Relaxed structures from a DFT study of interstitial F in amorphous In-Ga-Zn oxide (In:Ga:Zn = 1:1:4)

They can include metastable forms and reference structures, such as a clean host or a free molecule. Learned potentials proposed many of the starting structures, and made any amorphous part.

A periodic cell (FGa12In12O84Zn48, charge -1), relaxed in r2SCAN:
157
Lattice="12.5053 0 0 0 12.5053 0 0 0 12.5053" pbc="T T T"
O 0.435 7.76 0.156
O 1.191 1.759 0.329
Zn 11.032 7.351 0.443
Zn 3.46 8.472 0.486
Ga 3.669 5.163 0.584
In 7.702 5.236 0.595
O 9.834 5.667 0.607
O 5.191 10.942 0.569
O 10.495 12.182 0.597
O 5.395 8.029 0.759
Zn 6.613 9.625 0.807
O 6.382 3.109 1.034
O 1.762 5.187 1.017
In 10.937 1.747 1.122
O 0.456 11.07 1.133
Ga 7.5 1.638 1.194
Zn 0.845 9.239 1.349
Zn 1.223 3.374 1.43
Zn 1.349 0.268 1.639
O 9.063 2.422 1.769
F 9.787 9.733 1.876
O 11.817 3.5 2.11
O 2.385 8.266 2.103
O 3.152 0.464 2.23
Zn 1.109 6.626 2.189
Zn 10.687 5.05 2.289
O 11.636 6.777 2.314
In 4.965 12.017 2.256
O 4.268 5.19 2.388
O 7.035 5.878 2.427
Zn 5.43 6.972 2.426
O 6.713 0.59 2.479
In 11.251 11.274 2.51
Zn 5.896 4.102 2.63
O 7.033 9.729 2.629
O 12.175 0.756 2.664
O 12.11 9.342 3.302
O 1.867 3.14 3.385
Zn 8.864 3.138 3.623
Ga 10.975 7.872 3.649
Ga 8.602 9.806 3.552
Zn 2.965 1.568 3.819
O 9.149 8.028 3.844
Zn 2.99 4.7 3.916
O 9.555 4.953 3.872
Zn 2.965 8.052 3.945
O 9.71 11.262 3.946
In 12.273 2.618 3.962
O 6.977 3.281 3.978
Zn 8.147 6.309 3.974
O 1.81 6.351 4.129
O 4.928 7.87 4.086
Zn 6.295 1.435 4.167
Zn 5.868 9.568 4.179
O 5.125 11.364 4.224
O 10.166 1.966 4.431
O 4.595 2.222 4.65
Zn 9.191 0.336 4.825
Zn 0.661 9.623 4.918
O 11.38 6.862 5.15
O 2.615 9.528 5.176
O 7.508 10.025 5.271
Zn 3.591 11.185 5.338
O 2.604 0.315 5.354
Zn 5.828 3.981 5.431
O 12.225 4.383 5.414
O 4.134 5.113 5.51
O 6.882 5.754 5.455
Ga 0.578 6.167 5.529
O 12.446 11.306 5.475
O 7.428 0.722 5.613
Zn 10.318 5.003 5.686
O 0.048 1.759 5.83
Zn 5.16 6.842 5.769
Ga 0.946 0.18 6.127
O 0.718 8.117 6.29
Zn 10.697 1.988 6.389
O 10.022 9.283 6.428
Zn 4.111 1.851 6.463
Zn 10.816 11.047 6.471
In 6.557 11.599 6.574
Ga 8.275 9.111 6.749
O 9.353 3.352 6.837
Zn 11.297 7.953 6.822
O 9.867 0.274 6.931
O 4.779 10.547 6.941
O 2.497 2.949 7.036
Zn 0.571 3.409 6.988
O 9.505 6.22 7.037
O 5.948 2.924 7.082
Zn 3.113 4.769 7.113
Ga 7.682 6.072 7.09
O 7.02 7.813 7.103
In 2.448 8.763 7.232
O 1.238 5.592 7.268
In 7.81 1.928 7.426
O 4.244 7.672 7.354
O 1.074 0.278 7.934
O 7.421 10.23 7.98
O 4.064 0.785 8.098
In 5.694 8.992 8.375
O 11.33 10.838 8.362
O 6.851 0.305 8.45
Zn 2.323 1.598 8.462
O 11.903 2.942 8.501
Zn 3.839 11.433 8.459
Zn 10.096 3.635 8.642
O 7.021 5.25 8.566
O 2.312 10.303 8.643
Zn 5.601 3.935 8.707
O 11.749 7.512 8.736
O 3.886 4.871 8.95
Ga 0.74 6.414 8.885
Zn 9.959 6.724 8.885
In 10.301 0.158 9.045
Zn 0.578 11.388 9.094
O 9.102 1.952 9.232
Zn 3.854 6.773 9.216
O 2.091 7.659 9.205
O 9.018 8.345 9.366
Zn 5.31 0.956 9.6
Zn 7.386 11.239 9.681
In 10.839 9.43 9.834
O 5.33 10.75 9.821
O 9.941 5.111 9.855
O 5.291 7.746 10.014
O 6.045 2.664 10.147
O 2.01 2.381 10.156
Zn 7.947 5.381 10.179
O 9.275 11.304 10.215
Zn 2.676 4.192 10.318
O 0.993 5.267 10.314
O 11.964 0.308 10.38
In 12.491 2.321 10.44
Zn 1.855 9.248 10.37
O 0.153 10.159 10.665
Zn 7.949 2.148 10.771
O 4.07 0.374 11.093
Ga 8.511 8.436 11.178
Ga 4.393 11.087 11.435
O 8.16 3.97 11.513
O 7.548 6.883 11.536
Zn 10.163 4.41 11.667
Ga 5.559 7.046 11.667
O 10.258 8.554 11.718
O 3.061 9.836 11.708
Zn 2.854 1.641 11.85
O 11.098 2.807 11.829
Zn 5.518 3.377 11.828
Zn 1.398 6.365 11.846
O 7.67 9.961 11.771
Zn 12.041 11.558 11.928
O 3.555 3.588 12.047
O 3.406 6.687 11.96
O 7.762 0.763 12.102
Zn 8.873 11.619 12.121
O 5.597 5.328 12.343

A periodic cell (FGa12In12O84Zn48, charge -1), relaxed in HSE06:
157
Lattice="12.5053 0 0 0 12.5053 0 0 0 12.5053" pbc="T T T"
O 0.434 7.746 0.186
O 1.207 1.752 0.351
Zn 11.029 7.351 0.449
Zn 3.458 8.478 0.481
Ga 3.67 5.163 0.578
In 7.71 5.274 0.577
O 9.837 5.663 0.605
O 5.188 10.953 0.569
O 10.494 12.189 0.595
O 5.392 8.032 0.75
Zn 6.604 9.632 0.814
O 6.38 3.1 1.023
O 1.77 5.179 1.02
In 10.931 1.748 1.127
O 0.44 11.069 1.134
Ga 7.492 1.636 1.197
Zn 1.214 3.369 1.445
Zn 0.83 9.241 1.372
Zn 1.336 0.265 1.645
O 9.061 2.391 1.782
F 9.812 9.71 1.878
O 11.808 3.49 2.127
O 2.386 8.28 2.099
Zn 1.112 6.631 2.179
In 4.939 12.033 2.239
O 3.131 0.448 2.263
Zn 10.69 5.054 2.291
O 11.635 6.779 2.327
O 4.275 5.184 2.375
O 7.047 5.879 2.41
Zn 5.434 6.967 2.413
O 6.676 0.6 2.47
In 11.239 11.28 2.492
Zn 5.915 4.103 2.605
O 7.063 9.693 2.629
O 12.153 0.754 2.663
O 12.111 9.351 3.312
O 1.856 3.134 3.401
Zn 8.861 3.135 3.627
Ga 8.616 9.795 3.556
Ga 10.986 7.876 3.656
Zn 2.961 1.565 3.84
Zn 2.989 4.704 3.903
O 9.553 4.949 3.87
O 9.165 8.026 3.858
Zn 2.973 8.062 3.935
O 9.705 11.263 3.92
In 12.262 2.61 3.966
O 6.968 3.279 3.975
Zn 8.149 6.304 3.968
O 1.813 6.353 4.125
O 4.933 7.864 4.075
Zn 6.295 1.43 4.174
Zn 5.883 9.567 4.163
O 5.098 11.332 4.17
O 10.16 1.961 4.44
O 4.596 2.202 4.668
Zn 9.193 0.326 4.828
Zn 0.669 9.639 4.922
O 11.395 6.869 5.156
O 2.62 9.528 5.176
O 7.515 10.028 5.279
Zn 3.598 11.187 5.32
O 2.6 0.31 5.379
Zn 5.832 3.971 5.438
O 12.227 4.385 5.414
O 4.134 5.102 5.508
O 6.885 5.755 5.461
Ga 0.587 6.168 5.523
O 12.458 11.305 5.516
O 7.424 0.702 5.622
Zn 10.33 5.016 5.673
O 0.039 1.76 5.825
Zn 5.155 6.83 5.75
Ga 0.944 0.192 6.146
O 0.732 8.123 6.289
Zn 10.685 1.977 6.392
O 10.023 9.28 6.437
Zn 4.098 1.853 6.479
Zn 10.825 11.039 6.493
In 6.581 11.588 6.595
Ga 8.279 9.108 6.747
O 9.326 3.323 6.844
Zn 11.317 7.966 6.819
O 9.871 0.258 6.94
O 4.804 10.559 6.93
Zn 0.563 3.408 6.984
O 9.506 6.197 7.039
O 2.485 2.946 7.054
O 5.957 2.922 7.091
Zn 3.106 4.761 7.109
Ga 7.685 6.069 7.09
O 7.037 7.811 7.109
In 2.456 8.769 7.219
O 1.245 5.606 7.258
O 4.251 7.692 7.34
In 7.8 1.918 7.429
O 1.048 0.302 7.95
O 7.42 10.212 7.987
O 4.055 0.787 8.116
O 6.851 0.297 8.445
In 5.702 8.981 8.364
O 11.308 10.824 8.387
Zn 3.861 11.425 8.449
Zn 2.32 1.596 8.481
O 11.892 2.963 8.502
Zn 10.074 3.626 8.636
O 7.024 5.261 8.569
O 2.31 10.316 8.607
Zn 5.609 3.946 8.708
O 11.761 7.513 8.732
O 3.886 4.877 8.941
Ga 0.761 6.434 8.87
Zn 9.982 6.712 8.874
In 10.271 0.137 9.05
Zn 0.56 11.387 9.078
O 9.094 1.933 9.234
Zn 3.861 6.78 9.195
O 2.106 7.678 9.184
O 9.044 8.333 9.379
Zn 5.308 0.965 9.603
Zn 7.374 11.226 9.685
In 10.857 9.407 9.842
O 5.324 10.744 9.82
O 9.925 5.104 9.853
O 5.297 7.745 10.004
O 6.048 2.669 10.146
O 1.972 2.393 10.165
Zn 7.947 5.39 10.183
O 9.255 11.302 10.22
Zn 2.663 4.197 10.306
O 1.009 5.304 10.303
Zn 1.876 9.28 10.342
O 11.928 0.31 10.374
In 12.459 2.306 10.414
O 0.158 10.16 10.657
Zn 7.945 2.155 10.775
O 4.066 0.377 11.099
Ga 8.523 8.446 11.179
Ga 4.395 11.096 11.435
O 8.156 3.981 11.525
O 7.55 6.899 11.534
Zn 10.158 4.4 11.662
Ga 5.557 7.055 11.662
O 10.267 8.558 11.718
O 3.071 9.842 11.697
Zn 2.846 1.66 11.842
O 11.131 2.817 11.849
Zn 5.526 3.394 11.826
O 7.675 9.955 11.783
Zn 1.405 6.367 11.856
Zn 12.037 11.556 11.922
O 3.564 3.603 12.028
O 3.412 6.688 11.966
O 7.759 0.77 12.107
Zn 8.867 11.63 12.119
O 5.609 5.342 12.339
